Relaxed structures: CoAl5

One point defect at a time was put into CoAl5: Al vacancy (2-fold site); Co-on-Al antisite (9-fold site); Al-on-Co antisite. The perfect cell has 24 atoms. Its lattice was held, and the atoms relaxed.

A neutral Al vacancy (2-fold site) in CoAl5 (I4/mcm), 24-atom cell, relaxed in r2SCAN:
{"group": "P4/m", "cell": {"a": 6.224, "c": 9.477}, "sites": [["Al", "1b", 0, 0, 0.5], ["Al", "1c", 0.5, 0.5, 0], ["Al", "1d", 0.5, 0.5, 0.5], ["Al", "8l", 0.1476, 0.3244, 0.1419], ["Al", "8l", 0.1578, 0.652, 0.3507], ["Co", "2g", 0, 0, 0.2597], ["Co", "2h", 0.5, 0.5, 0.2485]]}

A neutral Al vacancy (2-fold site) in CoAl5 (I4/mcm), 24-atom cell, relaxed in PBEsol:
{"group": "P4/m", "cell": {"a": 6.196, "c": 9.527}, "sites": [["Al", "1b", 0, 0, 0.5], ["Al", "1c", 0.5, 0.5, 0], ["Al", "1d", 0.5, 0.5, 0.5], ["Al", "8l", 0.1477, 0.3217, 0.1403], ["Al", "8l", 0.1583, 0.6524, 0.3517], ["Co", "2g", 0, 0, 0.26], ["Co", "2h", 0.5, 0.5, 0.2484]]}

A neutral Co-on-Al antisite (9-fold site) in CoAl5 (I4/mcm), 24-atom cell, relaxed in r2SCAN:
24
Lattice="0 6.2243 0 6.2243 0 0 0 0 -9.4768" pbc="T T T"
Al 2.964 3.18 -9.41
Al 0.068 6.076 -9.41
Co 0.791 3.903 -8.207
Al 2.094 1.021 -8.102
Al 5.316 2.204 -8.105
Al 4.133 5.206 -8.102
Co 6.179 0.105 -7.074
Co 3.217 3.067 -7.074
Al 1.931 5.044 -6.376
Al 4.061 0.949 -6.152
Al 1.041 2.253 -6.141
Al 5.365 4.153 -6.141
Al 0.044 0.089 -4.728
Al 3.201 3.156 -4.728
Al 4.063 0.951 -3.353
Al 1.023 2.185 -3.338
Al 5.297 4.135 -3.338
Al 2.124 5.236 -3.33
Co 0.009 0.031 -2.345
Co 3.143 3.121 -2.345
Al 2.14 0.982 -1.364
Al 5.227 2.115 -1.365
Al 4.094 5.252 -1.364
Al 0.941 4.053 -1.303

A neutral Co-on-Al antisite (9-fold site) in CoAl5 (I4/mcm), 24-atom cell, relaxed in PBEsol:
24
Lattice="0 6.1963 0 6.1963 0 0 0 0 -9.5275" pbc="T T T"
Al 2.949 3.181 -9.459
Al 0.082 6.047 -9.459
Al 2.095 1.022 -8.152
Al 5.292 2.194 -8.167
Co 0.8 3.898 -8.245
Al 4.12 5.194 -8.152
Co 6.159 0.103 -7.112
Co 3.201 3.061 -7.112
Al 1.932 5.03 -6.4
Al 4.052 0.954 -6.175
Al 1.035 2.234 -6.174
Al 5.332 4.133 -6.174
Al 0.047 0.085 -4.753
Al 3.183 3.145 -4.753
Al 4.044 0.946 -3.385
Al 1.014 2.17 -3.362
Al 5.268 4.112 -3.362
Al 2.109 5.207 -3.346
Co 0.007 0.023 -2.358
Co 3.121 3.105 -2.358
Al 2.132 0.982 -1.368
Al 5.182 2.084 -1.362
Al 4.08 5.23 -1.368
Al 0.922 4.02 -1.303

A neutral Al-on-Co antisite in CoAl5 (I4/mcm), 24-atom cell, relaxed in r2SCAN:
{"group": "P422", "cell": {"a": 6.224, "c": 9.477}, "sites": [["Al", "1b", 0, 0, 0.5], ["Al", "2g", 0, 0, 0.2393], ["Al", "2h", 0.5, 0.5, 0.2427], ["Al", "8p", 0.1547, 0.347, 0.8976], ["Al", "8p", 0.1647, 0.3604, 0.6112], ["Co", "1a", 0, 0, 0], ["Co", "1c", 0.5, 0.5, 0], ["Co", "1d", 0.5, 0.5, 0.5]]}

A neutral Al-on-Co antisite in CoAl5 (I4/mcm), 24-atom cell, relaxed in PBEsol:
{"group": "P422", "cell": {"a": 6.196, "c": 9.527}, "sites": [["Al", "1b", 0, 0, 0.5], ["Al", "2g", 0, 0, 0.2393], ["Al", "2h", 0.5, 0.5, 0.2423], ["Al", "8p", 0.1546, 0.3468, 0.8974], ["Al", "8p", 0.165, 0.3607, 0.6119], ["Co", "1a", 0, 0, 0], ["Co", "1c", 0.5, 0.5, 0], ["Co", "1d", 0.5, 0.5, 0.5]]}
